Relaxed surfaces of ZnBe2Se3 (Cc)

Miller indices refer to the conventional cell with roughly a = 6.6 Å, b = 11.4 Å, c = 6.5 Å, beta = 109.1°. A slab's termination, or an adsorbate's site, needn't be the most stable one. Unless it was free, the lattice is the bulk crystal's, which may come from another functional.

A (010) slab (8 Be, 12 Se and 4 Zn atoms), relaxed in RPBE:
24
Lattice="6.6072 0 0 -2.1619 6.2577 0 0 0 23.5725" pbc="T T F"
Se 5.481 0.633 6.891
Se 1.279 3.997 6.96
Zn -0.843 2.96 7.462
Be 1.394 6.095 7.503
Se 2.08 0.882 8.744
Be 6.531 0.055 8.798
Be 2.162 3.201 8.869
Se 4.299 4.033 9.089
Se 5.547 0.924 10.673
Zn 3.237 0.044 10.809
Se 1.067 3.81 10.811
Be 5.468 3.174 10.864
Be 2.164 3.174 12.708
Zn 6.541 0.044 12.764
Se 4.371 3.81 12.762
Se 2.244 0.924 12.899
Se 0.995 4.033 14.484
Be 5.466 3.201 14.704
Be 3.228 0.055 14.775
Se 5.384 0.882 14.828
Zn 2.46 2.96 16.11
Be -1.91 6.095 16.07
Se 4.582 3.997 16.613
Se 2.177 0.633 16.682

A (010) slab with H added as an adsorbate (8 Be, 1 H, 12 Se and 4 Zn atoms, net moment 1 μB), relaxed in RPBE with the first 16 atoms held:
25
Lattice="6.6072 0 0 -2.1619 6.2577 0 0 0 23.5725" pbc="T T F"
Se 5.481 0.633 5.641
Se 1.279 3.997 5.71
Zn -0.843 2.96 6.212
Be 1.394 6.095 6.253
Be 6.531 0.055 7.548
Se 2.08 0.882 7.494
Be 2.162 3.201 7.619
Se 4.299 4.033 7.839
Se 5.547 0.924 9.423
Zn 3.237 0.044 9.559
Be 5.468 3.174 9.614
Se 1.067 3.81 9.561
Zn 6.541 0.044 11.514
Be 2.164 3.174 11.458
Se 4.371 3.81 11.512
Se 2.244 0.924 11.649
Se 1.013 4.023 13.248
Be 3.253 0.045 13.473
Be 5.466 3.201 13.459
Se 5.397 0.883 13.565
Zn 2.529 2.998 14.878
Be -2.009 6.181 15.057
Se 4.642 4.018 15.367
Se 2.306 0.661 15.469
H 0.159 0.749 16.261

A (010) slab with H added as an adsorbate (8 Be, 1 H, 12 Se and 4 Zn atoms, net moment 1 μB), relaxed in RPBE with the first 16 atoms held:
25
Lattice="6.6072 0 0 -2.1619 6.2577 0 0 0 23.5725" pbc="T T F"
Se 5.481 0.633 5.641
Se 1.279 3.997 5.71
Zn -0.843 2.96 6.212
Be 1.394 6.095 6.253
Be 6.531 0.055 7.548
Se 2.08 0.882 7.494
Be 2.162 3.201 7.619
Se 4.299 4.033 7.839
Se 5.547 0.924 9.423
Zn 3.237 0.044 9.559
Be 5.468 3.174 9.614
Se 1.067 3.81 9.561
Zn 6.541 0.044 11.514
Be 2.164 3.174 11.458
Se 4.371 3.81 11.512
Se 2.244 0.924 11.649
Se 1.008 4.03 13.251
Be 5.468 3.196 13.413
Be 3.237 0.063 13.514
Se 5.4 0.889 13.582
Be -1.85 6.147 14.819
Zn 2.253 3.072 15.177
Se 2.23 0.668 15.427
Se 4.699 4.049 15.378
H 2.381 4.164 16.362

A (010) slab with H added as an adsorbate (8 Be, 1 H, 12 Se and 4 Zn atoms), relaxed in RPBE with the first 16 atoms held:
25
Lattice="6.6072 0 0 -2.1619 6.2577 0 0 0 23.5725" pbc="T T F"
Se 5.481 0.633 5.641
Se 1.279 3.997 5.71
Zn -0.843 2.96 6.212
Be 1.394 6.095 6.253
Be 6.531 0.055 7.548
Se 2.08 0.882 7.494
Be 2.162 3.201 7.619
Se 4.299 4.033 7.839
Se 5.547 0.924 9.423
Zn 3.237 0.044 9.559
Be 5.468 3.174 9.614
Se 1.067 3.81 9.561
Zn 6.541 0.044 11.514
Be 2.164 3.174 11.458
Se 4.371 3.81 11.512
Se 2.244 0.924 11.649
Se 1 4.005 13.228
Be 5.481 3.161 13.42
Be 3.196 0.03 13.518
Se 5.369 0.853 13.572
Be -1.941 6.036 14.814
Se 4.449 3.912 15.253
Se 2.161 0.518 15.434
Zn 2.09 3.149 15.398
H 0.882 3.261 16.406

A (010) slab with H added as an adsorbate (8 Be, 1 H, 12 Se and 4 Zn atoms, net moment 1 μB), relaxed in RPBE with the first 16 atoms held:
25
Lattice="6.6072 0 0 -2.1619 6.2577 0 0 0 23.5725" pbc="T T F"
Se 5.481 0.633 5.641
Se 1.279 3.997 5.71
Zn -0.843 2.96 6.212
Be 1.394 6.095 6.253
Be 6.531 0.055 7.548
Se 2.08 0.882 7.494
Be 2.162 3.201 7.619
Se 4.299 4.033 7.839
Se 5.547 0.924 9.423
Zn 3.237 0.044 9.559
Be 5.468 3.174 9.614
Se 1.067 3.81 9.561
Zn 6.541 0.044 11.514
Be 2.164 3.174 11.458
Se 4.371 3.81 11.512
Se 2.244 0.924 11.649
Se 1.002 4.016 13.244
Be 5.461 3.19 13.438
Be 3.231 0.05 13.486
Se 5.384 0.866 13.582
Be -1.933 6.029 14.818
Zn 2.286 3.132 15.18
Se 4.561 3.94 15.347
Se 2.173 0.498 15.445
H 1.317 2.711 16.398

A (010) slab with H added as an adsorbate (8 Be, 1 H, 12 Se and 4 Zn atoms, net moment 0.6 μB), relaxed in RPBE with the first 16 atoms held:
25
Lattice="6.6072 0 0 -2.1619 6.2577 0 0 0 23.5725" pbc="T T F"
Se 5.481 0.633 5.641
Se 1.279 3.997 5.71
Zn -0.843 2.96 6.212
Be 1.394 6.095 6.253
Be 6.531 0.055 7.548
Se 2.08 0.882 7.494
Be 2.162 3.201 7.619
Se 4.299 4.033 7.839
Se 5.547 0.924 9.423
Zn 3.237 0.044 9.559
Be 5.468 3.174 9.614
Se 1.067 3.81 9.561
Zn 6.541 0.044 11.514
Be 2.164 3.174 11.458
Se 4.371 3.81 11.512
Se 2.244 0.924 11.649
Se 0.946 4.001 13.257
Be 3.223 0.019 13.543
Se 5.417 0.795 13.617
H 3.778 2.767 13.606
Be 5.346 3.12 13.559
Zn 2.493 2.938 14.829
Be -1.86 6.082 14.894
Se 2.219 0.62 15.474
Se 4.612 4.04 15.56

A (010) slab with H added as an adsorbate (8 Be, 1 H, 12 Se and 4 Zn atoms, net moment 1 μB), relaxed in RPBE with the first 16 atoms held:
25
Lattice="6.6072 0 0 -2.1619 6.2577 0 0 0 23.5725" pbc="T T F"
Se 5.481 0.633 5.641
Se 1.279 3.997 5.71
Zn -0.843 2.96 6.212
Be 1.394 6.095 6.253
Be 6.531 0.055 7.548
Se 2.08 0.882 7.494
Be 2.162 3.201 7.619
Se 4.299 4.033 7.839
Se 5.547 0.924 9.423
Zn 3.237 0.044 9.559
Be 5.468 3.174 9.614
Se 1.067 3.81 9.561
Zn 6.541 0.044 11.514
Be 2.164 3.174 11.458
Se 4.371 3.81 11.512
Se 2.244 0.924 11.649
Se 1.014 4.007 13.262
Be 3.275 0.012 13.388
Be 5.448 3.216 13.452
Se 5.374 0.89 13.595
Zn 2.416 2.963 15.019
Be -1.918 6.209 14.961
Se 4.604 4.035 15.359
Se 1.372 1.206 16.448
H 0.255 1.988 17.083
